Relaxed structures from a DFT study of these cases:
- a 2-atom Ir cluster on α-cristobalite SiO2(101) with 4.9 NH2 per nm²
- a single Ir adatom on α-cristobalite SiO2(101) with 4.9 NH2 per nm²
- a 3-atom Ir cluster on α-cristobalite SiO2(101) with 4.9 NH2 per nm²
- a 4-atom Ir cluster on α-cristobalite SiO2(101) with 4.9 NH2 per nm²
- a 5-atom Ir cluster on α-cristobalite SiO2(101) with 4.9 NH2 per nm²
- a 6-atom Ir cluster on α-cristobalite SiO2(101) with 4.9 NH2 per nm²

They can include metastable forms and reference structures, such as a clean host or a free molecule. Learned potentials proposed many of the starting structures, and made any amorphous part.

A slab (H24Ir2N8O56Si32, net moment 2 μB), relaxed in r2SCAN+rVV10 with the first 40 atoms held:
122
Lattice="12.8567 0 0 -2.0524 12.6918 0 0 0 27.6" pbc="T T F"
H 7.08 2.814 2
H 3.353 5.987 2
H -0.375 9.16 2
H 8.755 12.333 2
H 1.73 0.184 2.474
H 10.859 3.357 2.474
H 7.132 6.53 2.474
H 3.405 9.703 2.474
O 5.86 1.102 3.332
O 2.133 4.275 3.332
O 11.262 7.448 3.332
O 7.535 10.621 3.332
Si 6.589 2.542 3.355
Si 2.862 5.715 3.355
Si -0.866 8.888 3.355
Si 8.264 12.061 3.355
Si 2.254 0.294 3.843
O 9.267 0.518 3.774
Si 11.383 3.467 3.843
O 5.539 3.691 3.774
Si 7.656 6.64 3.843
O 1.812 6.864 3.774
Si 3.929 9.813 3.843
O 10.941 10.037 3.774
O 0 2.816 3.898
O 9.129 5.989 3.898
O 5.402 9.162 3.898
O 1.675 12.335 3.898
Si 5.232 0.017 4.345
O 2.383 1.84 4.29
Si 1.505 3.19 4.345
O 11.512 5.013 4.29
Si 10.634 6.363 4.345
O 7.785 8.186 4.29
Si 6.907 9.536 4.345
O 4.058 11.359 4.29
O 7.806 2.578 4.414
O 4.078 5.75 4.414
O 0.351 8.923 4.414
O 9.48 12.096 4.414
Si 9.101 1.715 4.84
Si 10.78 11.242 4.846
O 10.403 2.674 4.866
Si 5.378 4.89 4.853
O 6.682 5.845 4.863
Si 1.651 8.066 4.854
O 2.953 9.022 4.863
O -0.774 12.195 4.865
O 5.268 0.666 5.818
O 1.533 3.836 5.824
O 10.638 6.982 5.843
O 6.926 10.191 5.816
O 8.89 1.077 6.308
O 5.212 4.291 6.344
O 1.458 7.506 6.355
O 10.594 10.678 6.35
Si 4.681 0.458 7.301
O 0.126 2.217 7.316
Si 0.942 3.614 7.305
Si 10.089 6.782 7.339
O 5.541 8.56 7.319
Si 6.307 9.975 7.288
O 1.851 11.732 7.346
O 9.332 5.357 7.445
O 3.656 1.657 7.639
O 5.303 11.182 7.65
O -0.056 4.824 7.687
O 9.085 7.992 7.73
Si 9.501 1.265 7.788
Si -1.665 10.889 7.839
O 10.97 0.611 7.904
Si 5.753 4.515 7.856
Si 2.049 7.693 7.856
O 7.223 3.85 8.037
O 3.518 7.057 7.977
O -0.211 10.219 7.977
O 9.655 2.844 8.103
O 5.893 6.076 8.194
Si 12.461 1.089 8.349
O 2.156 9.251 8.279
O 7.547 10.04 8.336
O -1.536 12.445 8.256
O 5.889 0.506 8.371
O 2.129 3.614 8.397
Si 8.761 4.162 8.368
O 11.289 6.834 8.42
Si 5.047 7.44 8.398
Si 1.312 10.625 8.395
Si 3.457 2.773 8.805
Si -0.256 5.963 8.826
Si 8.854 9.217 8.765
Si 5.127 12.315 8.806
O 8.509 0.561 8.853
O 4.745 3.752 8.862
O 1.045 6.922 8.867
O 10.166 10.149 8.861
N -0.258 1.735 9.922
N 5.311 7.998 9.962
N 1.524 11.262 9.959
H 12.302 2.694 10.064
N 8.982 4.499 10.081
H 1.338 12.249 10.112
N 3.235 2.037 10.324
N -0.609 5.258 10.344
H 4.92 8.858 10.315
N 4.896 11.619 10.336
H 9.878 4.169 10.44
Ir 8.753 6.542 10.412
N 8.562 8.627 10.398
H 2.273 1.935 10.624
H 3.933 11.455 10.605
H 12.317 1.165 10.707
H 8.244 4.105 10.672
H 5.672 7.375 10.695
H 7.587 8.773 10.666
H 1.23 10.717 10.756
H 0.172 5.032 10.946
H 11.535 5.754 10.877
H 3.828 2.323 11.088
H 9.156 9.038 11.113
H 5.452 11.93 11.115
Ir 7.361 6.19 12.177

A slab (H24Ir2N8O56Si32, net moment 2 μB), relaxed in r2SCAN+rVV10 with the first 40 atoms held:
122
Lattice="12.8567 0 0 -2.0524 12.6918 0 0 0 27.6" pbc="T T F"
H 7.08 2.814 2
H 3.353 5.987 2
H -0.375 9.16 2
H 8.755 12.333 2
H 1.73 0.184 2.474
H 10.859 3.357 2.474
H 7.132 6.53 2.474
H 3.405 9.703 2.474
O 5.86 1.102 3.332
O 2.133 4.275 3.332
O 11.262 7.448 3.332
O 7.535 10.621 3.332
Si 6.589 2.542 3.355
Si 2.862 5.715 3.355
Si -0.866 8.888 3.355
Si 8.264 12.061 3.355
Si 2.254 0.294 3.843
O 9.267 0.518 3.774
Si 11.383 3.467 3.843
O 5.539 3.691 3.774
Si 7.656 6.64 3.843
O 1.812 6.864 3.774
Si 3.929 9.813 3.843
O 10.941 10.037 3.774
O 0 2.816 3.898
O 9.129 5.989 3.898
O 5.402 9.162 3.898
O 1.675 12.335 3.898
Si 5.232 0.017 4.345
O 2.383 1.84 4.29
Si 1.505 3.19 4.345
O 11.512 5.013 4.29
Si 10.634 6.363 4.345
O 7.785 8.186 4.29
Si 6.907 9.536 4.345
O 4.058 11.359 4.29
O 7.806 2.578 4.414
O 4.078 5.75 4.414
O 0.351 8.923 4.414
O 9.48 12.096 4.414
Si 9.105 1.719 4.855
O 10.408 2.675 4.867
Si 5.376 4.892 4.854
O 6.681 5.848 4.867
Si 1.646 8.066 4.851
O 2.957 9.012 4.864
Si 10.782 11.237 4.852
O -0.778 12.199 4.865
O 5.199 0.71 5.774
O 1.571 3.837 5.825
O 10.693 7.005 5.82
O 6.898 10.173 5.84
O 1.422 7.492 6.343
O 10.604 10.653 6.347
O 8.943 1.155 6.37
O 5.202 4.335 6.369
Si 4.762 0.437 7.296
O 0.258 2.169 7.334
Si 1.002 3.599 7.31
O 9.372 5.335 7.336
Si 10.141 6.759 7.308
O 5.665 8.477 7.401
Si 6.419 9.902 7.357
O 2.111 11.648 7.427
O 3.666 1.591 7.625
O -0.028 4.776 7.688
O 9.11 7.937 7.685
O 3.533 6.981 7.824
Si 2.065 7.671 7.817
O -0.075 10.231 7.826
Si -1.571 10.814 7.813
O 11.043 0.698 7.947
Si 9.572 1.333 7.854
Si 5.8 4.478 7.865
O 5.377 11.043 7.868
O 6.196 0.696 8.034
O 7.28 3.852 7.971
O 9.647 2.878 8.315
O 2.257 9.204 8.259
O -1.511 12.369 8.253
Si 12.571 1.053 8.371
O 2.215 3.627 8.396
Si 8.798 4.256 8.393
O 5.893 6.017 8.358
O 11.354 6.8 8.371
Si 5.003 7.371 8.379
O 7.682 9.976 8.361
Si 1.398 10.601 8.494
Si 3.508 2.727 8.747
Si 5.201 12.396 8.721
Si -0.202 5.937 8.815
Si 8.978 9.106 8.804
O 8.634 0.512 8.91
O 4.818 3.661 8.882
O 1.115 6.877 8.871
O 10.329 10.001 8.853
N -0.031 1.67 9.943
N 8.997 4.917 9.953
N 5.012 7.974 9.987
H -0.247 2.645 10.124
H 8.814 5.909 10.078
H 4.271 8.635 10.191
H 2.336 1.47 10.302
N 3.268 1.903 10.299
N -0.448 5.224 10.347
N 8.703 8.434 10.349
N 4.534 12.027 10.33
H 4.262 11.052 10.439
Ir 4.748 0.415 10.453
H 11.434 5.067 10.58
Ir 1.294 11.224 10.649
H 12.57 1.099 10.735
H 8.653 4.399 10.748
H 5.008 7.267 10.71
H 7.748 8.445 10.68
H 3.29 2.517 11.111
H 0.043 5.619 11.134
H 9.346 8.643 11.096
H -0.761 9.699 11.059
H 5.148 12.254 11.108
N 0.177 9.831 11.428
H 0.584 8.921 11.618

A slab (H24Ir2N8O56Si32, net moment 2 μB), relaxed in PBEsol with the first 40 atoms held:
122
Lattice="12.8567 0 0 -2.0524 12.6918 0 0 0 27.6" pbc="T T F"
H 7.08 2.814 2
H 3.353 5.987 2
H -0.375 9.16 2
H 8.755 12.333 2
H 1.73 0.184 2.474
H 10.859 3.357 2.474
H 7.132 6.53 2.474
H 3.405 9.703 2.474
O 5.86 1.102 3.332
O 2.133 4.275 3.332
O 11.262 7.448 3.332
O 7.535 10.621 3.332
Si 6.589 2.542 3.355
Si 2.862 5.715 3.355
Si -0.866 8.888 3.355
Si 8.264 12.061 3.355
Si 2.254 0.294 3.843
O 9.267 0.518 3.774
Si 11.383 3.467 3.843
O 5.539 3.691 3.774
Si 7.656 6.64 3.843
O 1.812 6.864 3.774
Si 3.929 9.813 3.843
O 10.941 10.037 3.774
O 0 2.816 3.898
O 9.129 5.989 3.898
O 5.402 9.162 3.898
O 1.675 12.335 3.898
Si 5.232 0.017 4.345
O 2.383 1.84 4.29
Si 1.505 3.19 4.345
O 11.512 5.013 4.29
Si 10.634 6.363 4.345
O 7.785 8.186 4.29
Si 6.907 9.536 4.345
O 4.058 11.359 4.29
O 7.806 2.578 4.414
O 4.078 5.75 4.414
O 0.351 8.923 4.414
O 9.48 12.096 4.414
Si 9.106 1.723 4.847
O 2.969 8.979 4.848
O 10.416 2.673 4.886
Si 5.377 4.901 4.868
O 6.691 5.848 4.88
Si 1.64 8.042 4.875
Si 10.79 11.234 4.883
O -0.773 12.207 4.878
O 1.506 3.819 5.843
O 10.635 7 5.841
O 6.986 10.196 5.826
O 5.235 0.603 5.864
O 8.857 1.163 6.35
O 1.391 7.292 6.285
O 5.195 4.412 6.414
O 10.675 10.702 6.424
Si 4.573 0.493 7.342
O 0.126 2.125 7.32
Si 0.859 3.57 7.296
O 9.098 5.392 7.261
Si 9.929 6.785 7.274
O 5.534 8.639 7.345
Si 6.344 10.036 7.291
O 1.974 9.433 7.356
O 3.684 1.834 7.583
O 8.931 8.021 7.604
O 5.355 11.29 7.58
O 1.638 11.877 7.571
O -0.27 4.686 7.654
Si 9.417 1.427 7.845
O 3.415 7.097 7.846
Si 1.925 7.824 7.765
O 10.859 0.728 8.017
Si 5.644 4.659 7.956
Si -1.708 10.873 7.987
O 9.539 2.997 8.218
O 7.084 3.962 8.24
Si 12.384 1.113 8.438
O 2.004 3.663 8.443
Si 8.646 4.346 8.42
O 5.779 6.227 8.395
O 11.055 6.725 8.449
Si 4.854 7.575 8.351
O 7.484 10.065 8.449
O -0.267 10.285 8.368
O 5.786 0.525 8.463
Si 1.378 10.492 8.49
O -1.689 12.43 8.454
Si -0.456 5.869 8.744
O 0.828 6.863 8.709
Si 5.088 12.389 8.731
Si 3.377 2.858 8.807
Si 8.772 9.111 8.805
O 8.389 0.721 8.894
O 10.06 10.084 8.92
O 4.59 3.934 8.96
N 12.542 1.827 9.998
N 8.897 5.046 9.976
N 4.872 8.358 9.971
H 12.064 2.728 10.116
Ir 1.686 8.375 10.062
Ir 3.407 9.935 10.127
N 1.827 11.289 10.098
H 2 12.306 10.068
H 8.528 7.256 10.216
H 5.853 8.604 10.203
N 3.192 2.018 10.292
H 9.882 5.022 10.276
N -0.657 5.169 10.315
N 8.42 8.282 10.265
N 4.946 11.549 10.281
H 2.213 1.8 10.512
H 0.15 4.602 10.594
H 5.855 11.165 10.564
H 8.315 4.642 10.71
H 4.568 7.691 10.694
H 12.284 1.216 10.774
H 1.19 11.067 10.87
H 4.628 12.158 11.043
H 3.654 2.42 11.106
H -0.813 5.859 11.055
H 8.847 8.632 11.121

A slab (H24Ir2N8O56Si32, net moment 2 μB), relaxed in rev-vdW-DF2 with the first 40 atoms held:
122
Lattice="12.8567 0 0 -2.0524 12.6918 0 0 0 27.6" pbc="T T F"
H 7.08 2.814 2
H 3.353 5.987 2
H -0.375 9.16 2
H 8.755 12.333 2
H 1.73 0.184 2.474
H 10.859 3.357 2.474
H 7.132 6.53 2.474
H 3.405 9.703 2.474
O 5.86 1.102 3.332
O 2.133 4.275 3.332
O 11.262 7.448 3.332
O 7.535 10.621 3.332
Si 6.589 2.542 3.355
Si 2.862 5.715 3.355
Si -0.866 8.888 3.355
Si 8.264 12.061 3.355
Si 2.254 0.294 3.843
O 9.267 0.518 3.774
Si 11.383 3.467 3.843
O 5.539 3.691 3.774
Si 7.656 6.64 3.843
O 1.812 6.864 3.774
Si 3.929 9.813 3.843
O 10.941 10.037 3.774
O 0 2.816 3.898
O 9.129 5.989 3.898
O 5.402 9.162 3.898
O 1.675 12.335 3.898
Si 5.232 0.017 4.345
O 2.383 1.84 4.29
Si 1.505 3.19 4.345
O 11.512 5.013 4.29
Si 10.634 6.363 4.345
O 7.785 8.186 4.29
Si 6.907 9.536 4.345
O 4.058 11.359 4.29
O 7.806 2.578 4.414
O 4.078 5.75 4.414
O 0.351 8.923 4.414
O 9.48 12.096 4.414
Si 9.105 1.72 4.853
O 10.419 2.671 4.896
Si 5.376 4.896 4.872
O 6.692 5.848 4.891
Si 1.64 8.038 4.893
O 2.964 8.99 4.859
Si 10.784 11.232 4.882
O -0.768 12.198 4.89
O 1.496 3.82 5.847
O 10.633 7.005 5.842
O 6.999 10.208 5.823
O 5.276 0.648 5.851
O 8.849 1.136 6.347
O 1.388 7.338 6.328
O 5.186 4.36 6.401
O 10.619 10.682 6.416
Si 4.588 0.541 7.312
O 0.182 2.034 7.296
Si 0.844 3.523 7.296
O 9.148 5.346 7.277
Si 9.956 6.758 7.289
Si 6.376 10.031 7.298
O 5.618 8.608 7.373
O 1.58 11.935 7.408
O 2.108 9.399 7.468
O 3.701 1.865 7.593
O 8.93 7.971 7.642
O 5.351 11.261 7.582
O -0.354 4.561 7.677
Si 9.435 1.373 7.84
O 3.518 7.05 7.762
Si 1.998 7.742 7.842
Si 5.686 4.603 7.931
O 10.877 0.649 7.98
Si -1.73 10.822 7.966
O 9.597 2.942 8.218
O 7.116 3.856 8.171
O -0.259 10.209 8.227
O 5.891 6.168 8.338
Si 4.941 7.506 8.35
Si 1.334 10.564 8.267
Si 12.398 1.052 8.423
O 1.99 3.651 8.448
Si 8.67 4.275 8.408
O 11.116 6.72 8.437
O 7.538 10.094 8.441
O 5.749 0.444 8.48
O -1.663 12.365 8.475
O 0.942 6.618 8.684
Si 3.377 2.883 8.829
Si -0.444 5.784 8.753
Si 8.775 9.082 8.825
Si 5.087 12.347 8.751
O 8.384 0.692 8.89
O 10.104 10.01 8.944
O 4.613 3.938 8.967
N 1.857 11.024 9.941
N 12.522 1.784 9.979
N 8.853 4.957 9.985
N 5.011 8.182 10.022
H 2.029 12.037 10.034
H 12.047 2.685 10.092
Ir 1.874 8.026 10.164
H 5.99 8.443 10.246
Ir 3.502 9.693 10.183
N 3.196 2.038 10.313
H 9.815 4.916 10.343
N -0.706 5.142 10.346
H 8.503 7.255 10.272
N 8.379 8.276 10.29
N 4.948 11.494 10.288
H 2.227 1.832 10.567
H 1.159 10.754 10.644
H 5.862 11.157 10.609
H 0.108 4.639 10.71
H 8.22 4.571 10.686
H 4.74 7.469 10.711
H 12.272 1.181 10.763
H -0.938 5.866 11.03
H 4.558 12.057 11.049
H 3.71 2.387 11.118
H 8.743 8.655 11.163

A slab (H24Ir2N8O56Si32, net moment 2 μB), relaxed in PBEsol with the first 40 atoms held:
122
Lattice="12.8567 0 0 -2.0524 12.6918 0 0 0 27.6" pbc="T T F"
H 7.08 2.814 2
H 3.353 5.987 2
H -0.375 9.16 2
H 8.755 12.333 2
H 1.73 0.184 2.474
H 10.859 3.357 2.474
H 7.132 6.53 2.474
H 3.405 9.703 2.474
O 5.86 1.102 3.332
O 2.133 4.275 3.332
O 11.262 7.448 3.332
O 7.535 10.621 3.332
Si 6.589 2.542 3.355
Si 2.862 5.715 3.355
Si -0.866 8.888 3.355
Si 8.264 12.061 3.355
Si 2.254 0.294 3.843
O 9.267 0.518 3.774
Si 11.383 3.467 3.843
O 5.539 3.691 3.774
Si 7.656 6.64 3.843
O 1.812 6.864 3.774
Si 3.929 9.813 3.843
O 10.941 10.037 3.774
O 0 2.816 3.898
O 9.129 5.989 3.898
O 5.402 9.162 3.898
O 1.675 12.335 3.898
Si 5.232 0.017 4.345
O 2.383 1.84 4.29
Si 1.505 3.19 4.345
O 11.512 5.013 4.29
Si 10.634 6.363 4.345
O 7.785 8.186 4.29
Si 6.907 9.536 4.345
O 4.058 11.359 4.29
O 7.806 2.578 4.414
O 4.078 5.75 4.414
O 0.351 8.923 4.414
O 9.48 12.096 4.414
Si 9.105 1.713 4.857
O 10.41 2.675 4.885
Si 5.379 4.894 4.865
O 6.69 5.846 4.883
Si 1.654 8.065 4.867
O 2.96 9.023 4.88
Si 10.783 11.24 4.864
O -0.767 12.196 4.881
O 5.282 0.661 5.828
O 1.544 3.825 5.834
O 6.943 10.2 5.818
O 10.603 6.961 5.858
O 8.895 1.092 6.344
O 5.185 4.355 6.389
O 1.467 7.509 6.378
O 10.602 10.691 6.383
Si 4.693 0.441 7.315
O 0.136 2.195 7.342
Si 0.942 3.607 7.319
O 5.613 8.517 7.333
Si 6.341 9.964 7.295
Si 10.093 6.778 7.391
O 1.869 11.709 7.369
O 9.337 5.335 7.499
O 3.667 1.65 7.641
O 5.284 11.139 7.645
O -0.056 4.822 7.679
O 9.042 7.99 7.716
Si 9.495 1.244 7.844
Si 5.736 4.519 7.908
Si 2.053 7.679 7.889
Si -1.665 10.882 7.889
O 10.972 0.602 7.971
O 7.207 3.837 8.044
O 3.54 7.041 7.995
O -0.202 10.216 8.033
O 9.635 2.818 8.226
O 2.174 9.236 8.339
O -1.537 12.436 8.344
O 5.902 0.499 8.396
Si 12.467 1.095 8.415
O 2.139 3.618 8.415
Si 8.746 4.152 8.421
O 5.91 6.067 8.381
O 11.362 6.887 8.38
Si 5.051 7.46 8.437
O 7.567 10.069 8.357
Si 1.326 10.619 8.447
Si 3.447 2.746 8.828
Si 8.856 9.191 8.8
Si 5.117 12.259 8.821
O 8.509 0.497 8.902
O 4.745 3.731 8.928
Si -0.253 5.947 8.856
O 1.088 6.88 8.915
O 10.18 10.112 8.912
N -0.231 1.778 9.977
N 5.291 8.155 9.974
N 1.571 11.28 10.009
H 12.326 2.756 10.089
N 8.824 4.537 10.148
H 1.361 12.282 10.132
H 4.972 9.116 10.151
N 3.171 1.959 10.324
N -0.627 5.203 10.343
N 4.82 11.493 10.323
Ir 8.613 6.57 10.44
N 8.443 8.632 10.423
H 9.766 4.362 10.549
H 3.81 11.39 10.51
H 2.173 1.882 10.555
H 8.15 3.999 10.712
H 7.475 8.889 10.675
H 12.311 1.226 10.775
H 5.228 7.569 10.805
H 1.214 10.749 10.803
H 0.177 4.94 10.916
H 11.537 5.731 10.972
H 3.71 2.258 11.134
H 5.307 11.844 11.145
H 9.101 8.905 11.173
Ir 9.924 6.553 12.287

A slab (H24Ir2N8O56Si32, net moment 2 μB), relaxed in rev-vdW-DF2 with the first 40 atoms held:
122
Lattice="12.8567 0 0 -2.0524 12.6918 0 0 0 27.6" pbc="T T F"
H 7.08 2.814 2
H 3.353 5.987 2
H -0.375 9.16 2
H 8.755 12.333 2
H 1.73 0.184 2.474
H 10.859 3.357 2.474
H 7.132 6.53 2.474
H 3.405 9.703 2.474
O 5.86 1.102 3.332
O 2.133 4.275 3.332
O 11.262 7.448 3.332
O 7.535 10.621 3.332
Si 6.589 2.542 3.355
Si 2.862 5.715 3.355
Si -0.866 8.888 3.355
Si 8.264 12.061 3.355
Si 2.254 0.294 3.843
O 9.267 0.518 3.774
Si 11.383 3.467 3.843
O 5.539 3.691 3.774
Si 7.656 6.64 3.843
O 1.812 6.864 3.774
Si 3.929 9.813 3.843
O 10.941 10.037 3.774
O 0 2.816 3.898
O 9.129 5.989 3.898
O 5.402 9.162 3.898
O 1.675 12.335 3.898
Si 5.232 0.017 4.345
O 2.383 1.84 4.29
Si 1.505 3.19 4.345
O 11.512 5.013 4.29
Si 10.634 6.363 4.345
O 7.785 8.186 4.29
Si 6.907 9.536 4.345
O 4.058 11.359 4.29
O 7.806 2.578 4.414
O 4.078 5.75 4.414
O 0.351 8.923 4.414
O 9.48 12.096 4.414
Si 9.103 1.711 4.862
O 10.411 2.675 4.894
Si 5.377 4.891 4.869
O 6.691 5.846 4.894
Si 1.652 8.061 4.871
O 2.961 9.022 4.89
Si 10.781 11.236 4.868
O -0.765 12.195 4.891
O 5.279 0.668 5.83
O 1.553 3.834 5.835
O 6.939 10.209 5.82
O 10.61 6.976 5.857
O 8.885 1.075 6.344
O 5.176 4.323 6.382
O 1.451 7.482 6.374
O 10.59 10.663 6.38
Si 4.697 0.439 7.324
O 0.164 2.177 7.338
Si 0.952 3.605 7.322
O 5.621 8.508 7.329
Si 6.34 9.964 7.302
Si 10.103 6.779 7.39
O 1.89 11.692 7.374
O 9.359 5.325 7.495
O 3.653 1.634 7.668
O -0.067 4.808 7.684
O 9.035 7.975 7.735
O 5.275 11.13 7.675
Si 9.524 1.222 7.831
O 11 0.559 7.918
Si 5.765 4.485 7.89
O 3.561 6.985 7.939
Si 2.074 7.641 7.875
Si -1.641 10.845 7.875
O 7.238 3.79 7.994
O -0.178 10.16 7.981
O 9.689 2.801 8.205
O 5.957 6.042 8.34
O 2.219 9.204 8.316
O -1.492 12.405 8.319
O 5.911 0.509 8.406
Si 12.492 1.056 8.391
O 2.148 3.629 8.425
Si 8.772 4.121 8.398
O 11.37 6.893 8.389
Si 5.065 7.417 8.409
O 7.572 10.069 8.365
Si 1.344 10.575 8.427
Si 3.456 2.751 8.848
Si 8.861 9.19 8.812
Si 5.129 12.272 8.841
O 8.538 0.494 8.905
O 4.776 3.716 8.929
Si -0.247 5.94 8.862
O 1.11 6.856 8.918
O 10.203 10.093 8.916
N -0.247 1.715 9.97
N 5.264 8.079 9.967
N 1.542 11.208 10.009
H 12.278 2.676 10.104
N 8.804 4.494 10.136
H 4.909 9.014 10.182
H 1.309 12.196 10.159
N 3.199 2 10.366
N -0.622 5.194 10.352
N 8.466 8.637 10.447
N 4.863 11.544 10.368
Ir 8.583 6.544 10.473
H 2.217 1.911 10.639
H 9.728 4.297 10.558
H 3.873 11.416 10.604
H 8.112 3.948 10.667
H 7.523 8.932 10.737
H 12.32 1.134 10.756
H 5.267 7.469 10.782
H 1.204 10.645 10.789
H 0.179 4.896 10.913
H 11.563 5.708 10.985
H 3.779 2.275 11.154
H 9.149 8.907 11.172
H 5.39 11.886 11.168
Ir 9.842 6.506 12.377

A slab (H24Ir3N8O56Si32, net moment 3 μB), relaxed in r2SCAN+rVV10 with the first 40 atoms held:
123
Lattice="12.8567 0 0 -2.0524 12.6918 0 0 0 27.6" pbc="T T F"
H 7.08 2.814 2
H 3.353 5.987 2
H -0.375 9.16 2
H 8.755 12.333 2
H 1.73 0.184 2.474
H 10.859 3.357 2.474
H 7.132 6.53 2.474
H 3.405 9.703 2.474
O 5.86 1.102 3.332
O 2.133 4.275 3.332
O 11.262 7.448 3.332
O 7.535 10.621 3.332
Si 6.589 2.542 3.355
Si 2.862 5.715 3.355
Si -0.866 8.888 3.355
Si 8.264 12.061 3.355
Si 2.254 0.294 3.843
O 9.267 0.518 3.774
Si 11.383 3.467 3.843
O 5.539 3.691 3.774
Si 7.656 6.64 3.843
O 1.812 6.864 3.774
Si 3.929 9.813 3.843
O 10.941 10.037 3.774
O 0 2.816 3.898
O 9.129 5.989 3.898
O 5.402 9.162 3.898
O 1.675 12.335 3.898
Si 5.232 0.017 4.345
O 2.383 1.84 4.29
Si 1.505 3.19 4.345
O 11.512 5.013 4.29
Si 10.634 6.363 4.345
O 7.785 8.186 4.29
Si 6.907 9.536 4.345
O 4.058 11.359 4.29
O 7.806 2.578 4.414
O 4.078 5.75 4.414
O 0.351 8.923 4.414
O 9.48 12.096 4.414
Si 5.376 4.893 4.848
Si 10.777 11.241 4.842
Si 9.105 1.719 4.85
O 10.408 2.676 4.865
O 6.682 5.846 4.867
Si 1.651 8.064 4.856
O 2.954 9.02 4.867
O -0.772 12.19 4.868
O 5.273 0.618 5.849
O 1.566 3.83 5.824
O 10.637 6.984 5.841
O 6.931 10.187 5.813
O 8.907 1.136 6.337
O 5.165 4.32 6.341
O 10.552 10.666 6.336
O 1.465 7.492 6.359
Si 4.713 0.348 7.339
O 0.228 2.115 7.273
Si 0.967 3.553 7.292
Si 10.084 6.714 7.332
O 5.571 8.48 7.282
Si 6.317 9.914 7.273
O 1.878 11.625 7.346
O 9.293 5.308 7.359
O 3.679 1.532 7.725
O -0.082 4.722 7.659
O 5.297 11.092 7.662
Si 9.502 1.277 7.837
Si 5.754 4.474 7.838
O 9.065 7.892 7.774
Si -1.656 10.833 7.804
O 10.997 0.667 7.881
O 7.22 3.805 7.93
Si 2.046 7.621 7.867
O -0.21 10.137 7.859
O 3.522 6.982 7.981
O -1.499 12.382 8.241
Si 12.498 1.025 8.329
O 9.624 2.833 8.276
O 5.898 6.023 8.293
O 2.148 9.164 8.346
O 7.538 9.928 8.328
O 2.155 3.585 8.393
Si 8.735 4.177 8.379
O 11.303 6.737 8.39
Si 5.044 7.402 8.373
Si 1.282 10.531 8.381
O 5.885 0.37 8.452
O 8.518 0.483 8.822
Si 3.462 2.716 8.804
O 4.747 3.706 8.845
Si -0.254 5.861 8.806
Si 8.852 9.138 8.779
O 10.206 10.049 8.833
Si 5.167 12.212 8.845
O 1.061 6.805 8.864
N -0.17 1.716 9.93
N 5.29 8.083 9.916
H -0.396 2.715 9.999
N 8.906 4.749 9.985
N 1.335 11.162 9.965
H 5.111 9.076 10.052
H 0.805 1.619 10.237
H 8.335 5.543 10.245
H 0.722 11.948 10.151
N 3.129 1.998 10.323
N -0.502 5.127 10.325
N 5.04 11.489 10.37
N 8.677 8.743 10.46
H 3.805 1.309 10.631
H 11.386 5.03 10.609
H 8.835 4.041 10.705
H 4.986 7.565 10.728
H 1.23 10.493 10.716
H 7.727 8.548 10.761
H 4.15 11.505 10.844
H 9.328 8.093 10.889
Ir 9.243 10.84 10.975
H 5.825 11.617 11.016
H 2.942 2.624 11.095
H 0.073 5.405 11.104
Ir 11.492 0.517 11.251
Ir 7.995 11.91 12.64
